Relaxed structures from a DFT study of GaEt3 adsorbed on bare Si0.5Ge0.5(100), with buckled dimers (p(2×2))

They can include metastable forms and reference structures, such as a clean host or a free molecule. Learned potentials proposed many of the starting structures, and made any amorphous part.

A slab (C6GaGe28H31Si28), relaxed in r2SCAN+rVV10 with the first 32 atoms held:
94
Lattice="11.0667 0 0 0 11.0667 0 0 0 31" pbc="T T F"
H 3.598 0.842 5.015
H 9.121 0.841 5.006
H 4.704 1.916 5.021
H 10.257 1.954 5.036
H 0.807 3.582 5.037
H 6.372 3.599 5.017
H 1.93 4.685 5.029
H 7.483 4.721 5.046
H 9.133 6.326 5.044
H 3.584 6.371 5
H 4.724 7.489 5.036
H 10.237 7.505 5.044
H 0.831 9.102 5.049
H 6.342 9.119 5.042
H 1.928 10.234 5.017
H 7.467 10.225 5.018
Ge 2.767 0 5.959
Ge 8.3 0 5.959
Si 0 2.767 5.959
Ge 5.533 2.767 5.959
Ge 2.767 5.533 5.959
Si 8.3 5.533 5.959
Si 0 8.3 5.959
Si 5.533 8.3 5.959
Si 1.383 1.383 7.343
Ge 6.917 1.383 7.343
Si 4.15 4.15 7.343
Ge 9.683 4.15 7.343
Si 1.383 6.917 7.343
Si 6.917 6.917 7.343
Ge 4.15 9.683 7.343
Ge 9.683 9.683 7.343
Si 2.704 2.832 8.669
Si 0.033 5.531 8.71
Ge 5.545 5.512 8.731
Ge 2.769 8.261 8.738
Si 8.248 8.318 8.687
Si 5.55 11.05 8.707
Ge 0.006 0.039 8.761
Ge 8.344 2.721 8.789
Ge 4.097 1.391 9.947
Ge 9.636 6.922 10.001
Si 1.395 9.67 10.043
Si 1.348 4.148 10.142
Si 6.966 4.147 10.075
Si 9.73 1.384 10.235
Ge 4.179 6.904 10.225
Ge 6.898 9.681 10.174
Si 2.772 11.048 11.315
Ge 5.518 2.749 11.37
Si 8.291 5.53 11.398
Ge 0.015 8.307 11.402
Si 0.003 2.796 11.582
Ge 2.688 5.541 11.622
Si 5.559 8.29 11.636
Ge 8.373 11.03 11.649
Si 1.443 1.302 12.762
Si 4.035 9.696 12.812
Ge 4.152 4.092 12.945
Ge 9.633 4.262 12.91
Si 7.067 6.931 12.905
Ge 7.016 1.528 13.003
Ge 1.322 7.042 13.016
Si 9.659 9.489 13.003
Si 4.958 0.588 13.622
Si 6.276 4.883 13.646
Si 0.664 10.323 13.597
Ge 3.208 2.185 14.181
Si 10.524 6.092 14.195
Ge 2.393 8.83 14.447
Ge 7.914 3.303 14.513
Ge 8.711 7.822 14.523
H 10.758 1.729 15.413
H 0.784 4.697 15.733
C 11.033 5.415 15.902
H 3.243 5.446 16.012
H 10.186 4.831 16.28
H 4.76 4.623 16.352
C 10.758 1.533 16.491
Ga 2.439 2.428 16.499
H 1.354 0.135 16.578
H 1.263 7.03 16.584
H 10.004 0.762 16.674
C 3.851 5.019 16.815
C 0.38 6.48 16.916
C 1.073 1.103 17.002
H 10.41 2.448 16.976
H 10.645 7.208 17.058
H 4.148 5.843 17.468
C 3.105 3.928 17.578
H 0.606 6.043 17.892
H 1.058 0.985 18.089
H 2.237 4.337 18.106
H 3.743 3.49 18.355

A slab (C6GaGe28H31Si28), relaxed in r2SCAN+rVV10 with the first 32 atoms held:
94
Lattice="11.0667 0 0 0 11.0667 0 0 0 31" pbc="T T F"
H 3.598 0.842 5.015
H 9.121 0.841 5.006
H 4.704 1.916 5.021
H 10.257 1.954 5.036
H 0.807 3.582 5.037
H 6.372 3.599 5.017
H 1.93 4.685 5.029
H 7.483 4.721 5.046
H 9.133 6.326 5.044
H 3.584 6.371 5
H 4.724 7.489 5.036
H 10.237 7.505 5.044
H 0.831 9.102 5.049
H 6.342 9.119 5.042
H 1.928 10.234 5.017
H 7.467 10.225 5.018
Ge 2.767 0 5.959
Ge 8.3 0 5.959
Si 0 2.767 5.959
Ge 5.533 2.767 5.959
Ge 2.767 5.533 5.959
Si 8.3 5.533 5.959
Si 0 8.3 5.959
Si 5.533 8.3 5.959
Si 1.383 1.383 7.343
Ge 6.917 1.383 7.343
Si 4.15 4.15 7.343
Ge 9.683 4.15 7.343
Si 1.383 6.917 7.343
Si 6.917 6.917 7.343
Ge 4.15 9.683 7.343
Ge 9.683 9.683 7.343
Si 2.707 2.829 8.675
Si 0.047 5.52 8.703
Ge 5.541 5.519 8.724
Ge 2.764 8.261 8.743
Si 8.247 8.317 8.682
Si 5.537 11.065 8.718
Ge 0.007 0.038 8.76
Ge 8.35 2.719 8.786
Ge 4.098 1.414 9.986
Ge 9.659 6.923 9.972
Si 6.963 4.151 10.054
Si 1.413 9.695 10.05
Si 9.742 1.389 10.237
Si 1.35 4.139 10.152
Ge 4.16 6.885 10.226
Ge 6.89 9.676 10.164
Si 8.331 5.514 11.342
Ge 5.552 2.783 11.399
Ge 0.022 8.307 11.373
Si 2.77 11.06 11.365
Si 0.033 2.769 11.606
Si 5.526 8.297 11.615
Ge 8.342 11.056 11.623
Ge 2.703 5.5 11.65
Si 6.997 6.837 12.789
Si 4.028 9.69 12.844
Si 1.51 1.348 12.866
Ge 9.605 4.211 12.897
Si 9.71 9.57 12.928
Ge 6.965 1.495 13.001
Ge 4.071 3.983 13.041
Ge 1.323 7.043 13
Si 4.861 0.64 13.629
Si 6.207 4.791 13.636
Si 0.717 10.363 13.627
Si 10.54 6.035 14.16
Ge 8.794 7.742 14.196
Ge 3.174 2.163 14.533
Ge 7.902 3.261 14.512
Ge 2.385 8.8 14.47
H 5.791 10.016 15.408
H 8.152 10.947 15.536
H 0.659 3.606 15.581
H 1.882 4.873 15.632
H 4.658 6.184 15.813
C 10.921 5.591 15.958
Ga 7.194 8.025 15.991
C 0.946 4.534 16.085
C 6.436 9.825 16.279
H 9.991 5.248 16.423
C 7.499 10.913 16.413
H 7.059 0.841 16.524
H 0.144 6.514 16.473
H 7.014 5.521 16.551
C 5.002 6.307 16.845
C 6.528 6.424 16.929
H 1.158 4.287 17.128
H 5.772 9.801 17.147
H 4.502 7.198 17.234
H 8.141 10.744 17.282
H 4.633 5.447 17.411
H 6.842 6.527 17.974

A slab (C6GaGe28H31Si28), relaxed in r2SCAN+rVV10 with the first 32 atoms held:
94
Lattice="11.0667 0 0 0 11.0667 0 0 0 31" pbc="T T F"
H 3.598 0.842 5.015
H 9.121 0.841 5.006
H 4.704 1.916 5.021
H 10.257 1.954 5.036
H 0.807 3.582 5.037
H 6.372 3.599 5.017
H 1.93 4.685 5.029
H 7.483 4.721 5.046
H 9.133 6.326 5.044
H 3.584 6.371 5
H 4.724 7.489 5.036
H 10.237 7.505 5.044
H 0.831 9.102 5.049
H 6.342 9.119 5.042
H 1.928 10.234 5.017
H 7.467 10.225 5.018
Ge 2.767 0 5.959
Ge 8.3 0 5.959
Si 0 2.767 5.959
Ge 5.533 2.767 5.959
Ge 2.767 5.533 5.959
Si 8.3 5.533 5.959
Si 0 8.3 5.959
Si 5.533 8.3 5.959
Si 1.383 1.383 7.343
Ge 6.917 1.383 7.343
Si 4.15 4.15 7.343
Ge 9.683 4.15 7.343
Si 1.383 6.917 7.343
Si 6.917 6.917 7.343
Ge 4.15 9.683 7.343
Ge 9.683 9.683 7.343
Si 2.71 2.824 8.672
Si 0.047 5.521 8.703
Ge 5.543 5.529 8.715
Ge 2.765 8.259 8.744
Si 8.242 8.322 8.687
Si 5.537 11.061 8.718
Ge 0.01 0.027 8.768
Ge 8.349 2.719 8.786
Ge 4.095 1.405 9.985
Si 6.95 4.153 10.039
Ge 9.648 6.914 9.972
Si 1.355 4.14 10.142
Si 1.423 9.685 10.068
Si 9.734 1.378 10.236
Ge 4.177 6.901 10.226
Ge 6.888 9.68 10.174
Si 8.287 5.535 11.344
Ge 5.541 2.794 11.366
Ge 11.047 8.316 11.396
Si 2.779 11.053 11.381
Ge 8.327 0 11.642
Si 0.05 2.751 11.58
Ge 2.744 5.478 11.627
Si 5.526 8.311 11.64
Si 7.007 6.866 12.819
Si 1.511 1.347 12.868
Ge 6.92 1.543 12.948
Ge 9.588 4.147 12.87
Si 4.046 9.727 12.872
Ge 4.101 3.969 13.024
Ge 1.45 7.063 13.011
Si 9.668 9.563 12.972
Si 0.679 10.376 13.63
Si 6.196 4.848 13.713
Si 10.43 6.209 13.667
Si 4.889 0.633 13.799
Ge 8.702 7.784 14.324
Ge 7.889 3.247 14.536
Ge 2.39 8.852 14.503
Ge 3.129 2.22 14.566
H 7.114 10.497 15.097
H 5.591 8.457 15.4
H 5.42 10.97 15.467
H 5.753 5.831 15.614
C 6.356 10.409 15.879
C 6.032 9.003 16.242
H 10.875 8.152 16.567
C 5.88 5.659 16.709
Ga 7.725 7.98 16.728
H 6.647 11.043 16.719
H 8.026 5.409 16.779
H 5.657 4.603 16.889
H 5.325 8.947 17.074
C 7.263 6.085 17.177
H 5.08 6.256 17.154
H 9.258 9.958 17.291
C 10.526 8.23 17.603
C 9.175 8.939 17.683
H 10.47 7.21 17.995
H 0.242 8.751 18.162
H 7.318 5.985 18.268
H 8.867 9.042 18.731

A slab (C6GaGe28H31Si28), relaxed in r2SCAN+rVV10 with the first 32 atoms held:
94
Lattice="11.0667 0 0 0 11.0667 0 0 0 31" pbc="T T F"
H 3.598 0.842 5.015
H 9.121 0.841 5.006
H 4.704 1.916 5.021
H 10.257 1.954 5.036
H 0.807 3.582 5.037
H 6.372 3.599 5.017
H 1.93 4.685 5.029
H 7.483 4.721 5.046
H 9.133 6.326 5.044
H 3.584 6.371 5
H 4.724 7.489 5.036
H 10.237 7.505 5.044
H 0.831 9.102 5.049
H 6.342 9.119 5.042
H 1.928 10.234 5.017
H 7.467 10.225 5.018
Ge 2.767 0 5.959
Ge 8.3 0 5.959
Si 0 2.767 5.959
Ge 5.533 2.767 5.959
Ge 2.767 5.533 5.959
Si 8.3 5.533 5.959
Si 0 8.3 5.959
Si 5.533 8.3 5.959
Si 1.383 1.383 7.343
Ge 6.917 1.383 7.343
Si 4.15 4.15 7.343
Ge 9.683 4.15 7.343
Si 1.383 6.917 7.343
Si 6.917 6.917 7.343
Ge 4.15 9.683 7.343
Ge 9.683 9.683 7.343
Si 2.711 2.826 8.672
Si 0.046 5.519 8.701
Ge 5.547 5.522 8.721
Ge 2.769 8.256 8.742
Si 8.243 8.322 8.686
Si 5.537 11.065 8.721
Ge 0.004 0.03 8.761
Ge 8.348 2.72 8.787
Ge 4.104 1.422 9.99
Ge 9.654 6.917 9.97
Si 1.423 9.692 10.047
Si 1.351 4.136 10.14
Si 6.961 4.153 10.056
Si 9.729 1.375 10.235
Ge 4.18 6.895 10.226
Ge 6.888 9.68 10.172
Ge 5.568 2.784 11.404
Si 8.295 5.551 11.355
Ge 0.001 8.315 11.377
Si 2.77 11.062 11.355
Si 0.045 2.744 11.579
Ge 2.742 5.469 11.622
Si 5.526 8.312 11.637
Ge 8.332 11.057 11.645
Si 6.989 6.86 12.837
Si 4.025 9.732 12.832
Si 1.495 1.324 12.859
Ge 9.586 4.141 12.876
Si 9.671 9.535 12.949
Ge 6.929 1.503 12.997
Ge 1.45 7.058 12.995
Ge 4.067 3.958 13.05
Si 0.672 10.349 13.628
Si 6.181 4.812 13.658
Si 10.434 6.199 13.668
Si 4.875 0.605 13.813
Ge 8.708 7.772 14.324
Ge 7.875 3.26 14.544
Ge 2.406 8.838 14.486
Ge 3.104 2.189 14.567
H 5.99 9.376 15.055
H 8.054 10.85 15.375
H 5.515 11.066 15.453
C 6.086 10.118 15.851
H 6.884 5.935 16.212
C 7.49 10.432 16.215
H 0.172 7.202 16.39
H 5.669 7.202 16.359
H 10.811 9.702 16.458
Ga 8.457 8.709 16.738
H 5.448 9.821 16.686
C 6.358 6.573 16.932
H 7.555 0.07 17.048
C 10.365 9.028 17.201
C 0.127 7.755 17.337
H 5.748 5.911 17.555
H 1.162 7.955 17.631
C 7.354 7.395 17.748
H 10.767 7.075 18.079
H 10.37 9.585 18.145
H 8.027 6.724 18.29
H 6.819 7.967 18.517

A slab (C6GaGe28H31Si28), relaxed in r2SCAN+rVV10 with the first 32 atoms held:
94
Lattice="11.0667 0 0 0 11.0667 0 0 0 31" pbc="T T F"
H 3.598 0.842 5.015
H 9.121 0.841 5.006
H 4.704 1.916 5.021
H 10.257 1.954 5.036
H 0.807 3.582 5.037
H 6.372 3.599 5.017
H 1.93 4.685 5.029
H 7.483 4.721 5.046
H 9.133 6.326 5.044
H 3.584 6.371 5
H 4.724 7.489 5.036
H 10.237 7.505 5.044
H 0.831 9.102 5.049
H 6.342 9.119 5.042
H 1.928 10.234 5.017
H 7.467 10.225 5.018
Ge 2.767 0 5.959
Ge 8.3 0 5.959
Si 0 2.767 5.959
Ge 5.533 2.767 5.959
Ge 2.767 5.533 5.959
Si 8.3 5.533 5.959
Si 0 8.3 5.959
Si 5.533 8.3 5.959
Si 1.383 1.383 7.343
Ge 6.917 1.383 7.343
Si 4.15 4.15 7.343
Ge 9.683 4.15 7.343
Si 1.383 6.917 7.343
Si 6.917 6.917 7.343
Ge 4.15 9.683 7.343
Ge 9.683 9.683 7.343
Si 2.711 2.824 8.671
Si 0.04 5.528 8.707
Ge 5.547 5.52 8.723
Ge 2.771 8.258 8.74
Si 8.246 8.32 8.691
Si 5.541 11.05 8.71
Ge 0.001 0.037 8.763
Ge 8.349 2.722 8.788
Ge 4.105 1.395 9.966
Ge 9.641 6.914 9.994
Si 1.417 9.69 10.042
Si 1.349 4.143 10.136
Si 6.958 4.146 10.058
Si 9.725 1.381 10.244
Ge 4.183 6.905 10.226
Ge 6.891 9.682 10.175
Si 2.764 11.063 11.347
Ge 5.541 2.757 11.361
Si 8.271 5.547 11.382
Ge 0.004 8.332 11.391
Si 0.03 2.774 11.581
Ge 2.744 5.476 11.611
Si 5.548 8.299 11.644
Ge 8.326 11.061 11.657
Si 1.502 1.365 12.837
Si 4.056 9.74 12.822
Ge 9.576 4.164 12.907
Si 7.025 6.884 12.88
Ge 6.939 1.535 13.007
Ge 4.13 3.963 12.954
Ge 1.407 7.021 12.989
Si 9.634 9.517 12.982
Si 0.602 10.428 13.608
Si 4.843 0.681 13.72
Si 10.348 6.266 13.683
Si 6.154 4.901 13.803
Ge 2.343 8.885 14.342
Ge 3.122 2.254 14.516
Ge 8.663 7.834 14.495
Ge 7.878 3.27 14.588
H 3.923 6.11 15.091
H 5.437 8.155 15.304
H 5.614 5.635 15.462
H 5.351 10.789 15.541
C 4.686 6.22 15.863
C 5.026 7.633 16.175
H 0.478 7.308 16.365
H 1.666 6.019 16.506
C 5.274 10.966 16.644
H 4.401 5.616 16.728
Ga 3.37 8.684 16.735
H 3.141 0.193 16.819
H 5.526 0.951 16.811
H 5.762 7.71 16.98
H 6.085 10.353 17.045
C 1.105 6.764 17.079
C 3.908 10.562 17.171
H 0.43 6.218 17.746
C 2.025 7.722 17.834
H 3.908 10.648 18.264
H 1.427 8.463 18.374
H 2.586 7.173 18.601

A slab (C6GaGe28H31Si28), relaxed in r2SCAN+rVV10 with the first 32 atoms held:
94
Lattice="11.0667 0 0 0 11.0667 0 0 0 31" pbc="T T F"
H 3.598 0.842 5.015
H 9.121 0.841 5.006
H 4.704 1.916 5.021
H 10.257 1.954 5.036
H 0.807 3.582 5.037
H 6.372 3.599 5.017
H 1.93 4.685 5.029
H 7.483 4.721 5.046
H 9.133 6.326 5.044
H 3.584 6.371 5
H 4.724 7.489 5.036
H 10.237 7.505 5.044
H 0.831 9.102 5.049
H 6.342 9.119 5.042
H 1.928 10.234 5.017
H 7.467 10.225 5.018
Ge 2.767 0 5.959
Ge 8.3 0 5.959
Si 0 2.767 5.959
Ge 5.533 2.767 5.959
Ge 2.767 5.533 5.959
Si 8.3 5.533 5.959
Si 0 8.3 5.959
Si 5.533 8.3 5.959
Si 1.383 1.383 7.343
Ge 6.917 1.383 7.343
Si 4.15 4.15 7.343
Ge 9.683 4.15 7.343
Si 1.383 6.917 7.343
Si 6.917 6.917 7.343
Ge 4.15 9.683 7.343
Ge 9.683 9.683 7.343
Si 2.715 2.827 8.676
Si 0.053 5.521 8.698
Ge 5.544 5.517 8.724
Ge 2.766 8.257 8.743
Si 8.242 8.323 8.684
Si 5.533 11.066 8.718
Ge 0.008 0.027 8.766
Ge 8.348 2.716 8.783
Ge 4.091 1.403 9.997
Ge 9.646 6.903 9.958
Si 6.941 4.122 10.053
Si 1.369 4.155 10.143
Si 1.41 9.673 10.063
Si 9.738 1.386 10.232
Ge 4.178 6.902 10.225
Ge 6.883 9.686 10.167
Si 8.286 5.525 11.321
Ge 5.519 2.781 11.422
Ge 11.032 8.306 11.392
Si 2.756 11.049 11.377
Ge 8.32 0.011 11.628
Si 0.054 2.774 11.565
Si 5.524 8.315 11.632
Ge 2.751 5.495 11.651
Si 7.016 6.859 12.775
Si 1.509 1.381 12.853
Ge 9.608 4.178 12.851
Si 9.654 9.578 12.946
Si 4.051 9.74 12.871
Ge 6.981 1.535 13.025
Ge 1.458 7.095 13.023
Ge 4.126 4.009 13.067
Si 0.649 10.426 13.597
Si 4.871 0.699 13.669
Si 10.43 6.245 13.656
Si 6.222 4.899 13.815
Ge 8.684 7.807 14.287
Ge 3.146 2.215 14.548
Ge 2.35 8.924 14.496
Ge 7.957 3.274 14.556
H 4.713 7.486 15.133
H 6.576 5.832 15.434
H 6.011 9.682 15.583
H 8.29 10.78 15.621
H 3.976 6.084 15.916
C 4.725 6.873 16.039
C 6.124 6.364 16.325
H 7.132 0.729 16.474
C 6.634 9.656 16.488
C 7.625 10.817 16.492
H 10.355 6.359 16.585
Ga 7.496 7.856 16.595
H 4.383 7.519 16.851
H 6.142 5.612 17.12
H 9.122 5.288 17.246
H 5.94 9.745 17.331
H 8.266 10.797 17.378
C 9.754 6.151 17.479
C 8.931 7.372 17.881
H 9.582 8.234 18.049
H 10.454 5.84 18.261
H 8.422 7.178 18.833

A slab (C6GaGe28H31Si28), relaxed in r2SCAN+rVV10 with the first 32 atoms held:
94
Lattice="11.0667 0 0 0 11.0667 0 0 0 31" pbc="T T F"
H 3.598 0.842 5.015
H 9.121 0.841 5.006
H 4.704 1.916 5.021
H 10.257 1.954 5.036
H 0.807 3.582 5.037
H 6.372 3.599 5.017
H 1.93 4.685 5.029
H 7.483 4.721 5.046
H 9.133 6.326 5.044
H 3.584 6.371 5
H 4.724 7.489 5.036
H 10.237 7.505 5.044
H 0.831 9.102 5.049
H 6.342 9.119 5.042
H 1.928 10.234 5.017
H 7.467 10.225 5.018
Ge 2.767 0 5.959
Ge 8.3 0 5.959
Si 0 2.767 5.959
Ge 5.533 2.767 5.959
Ge 2.767 5.533 5.959
Si 8.3 5.533 5.959
Si 0 8.3 5.959
Si 5.533 8.3 5.959
Si 1.383 1.383 7.343
Ge 6.917 1.383 7.343
Si 4.15 4.15 7.343
Ge 9.683 4.15 7.343
Si 1.383 6.917 7.343
Si 6.917 6.917 7.343
Ge 4.15 9.683 7.343
Ge 9.683 9.683 7.343
Si 5.534 0 8.72
Si 2.709 2.827 8.681
Si 0.051 5.517 8.697
Ge 5.54 5.517 8.727
Ge 2.766 8.26 8.739
Si 8.245 8.319 8.682
Ge 0.009 0.041 8.764
Ge 8.348 2.719 8.783
Ge 4.101 1.415 10
Ge 9.666 6.921 9.955
Si 1.426 9.699 10.048
Si 6.965 4.146 10.053
Si 9.739 1.397 10.238
Si 1.348 4.14 10.154
Ge 4.154 6.885 10.228
Ge 6.884 9.678 10.165
Si 8.332 5.522 11.321
Ge 5.553 2.787 11.418
Ge 0.031 8.303 11.35
Si 2.775 11.058 11.383
Si 0.026 2.78 11.612
Si 5.519 8.293 11.616
Ge 8.341 11.059 11.618
Ge 2.694 5.502 11.658
Si 6.988 6.816 12.758
Si 1.492 1.343 12.867
Ge 9.595 4.233 12.898
Si 9.7 9.542 12.887
Si 4.035 9.681 12.872
Ge 6.976 1.49 13.027
Ge 1.308 7.052 13.002
Ge 4.053 3.982 13.059
Si 4.865 0.637 13.642
Si 6.194 4.781 13.637
Si 0.687 10.357 13.616
Si 10.511 6.07 14.169
Ge 8.717 7.753 14.18
Ge 3.163 2.148 14.531
Ge 7.905 3.275 14.526
Ge 2.357 8.81 14.479
H 5.035 7 15.256
H 8.586 0.189 15.511
H 0.622 3.623 15.547
H 1.856 4.878 15.591
Ga 7.555 8.972 15.95
C 10.906 5.61 15.959
C 0.925 4.542 16.056
C 5.369 6.942 16.296
H 9.98 5.267 16.433
H 6.131 6.157 16.356
C 8.253 10.752 16.426
H 0.144 6.524 16.48
H 6.366 0.765 16.586
H 5.143 9.069 16.651
C 5.902 8.287 16.775
H 4.509 6.607 16.884
H 9.165 10.591 17.015
H 1.151 4.282 17.093
C 7.251 0.548 17.192
H 7.682 1.511 17.478
H 6.113 8.26 17.852
H 6.903 0.054 18.102

The free adsorbate (C6GaH15), relaxed in r2SCAN+rVV10:
22
C6GaH15
Ga 0.338 0.28 -0.017
C -1.877 -1.761 0.06
C -0.448 -1.452 0.504
H -2.206 -2.749 0.396
H -2.589 -1.033 0.452
H -1.974 -1.744 -1.028
H 0.241 -2.226 0.146
H -0.369 -1.504 1.597
C -2.155 1.68 -0.969
C -0.63 1.752 -0.905
H -2.599 1.633 0.028
H -2.585 2.552 -1.472
H -2.495 0.795 -1.508
H -0.211 1.818 -1.918
H -0.309 2.678 -0.416
C 3 -0.662 0.907
C 2.248 0.566 0.392
H 2.539 -1.064 1.811
H 3.003 -1.468 0.17
H 4.044 -0.44 1.146
H 2.734 0.971 -0.503
H 2.298 1.379 1.126
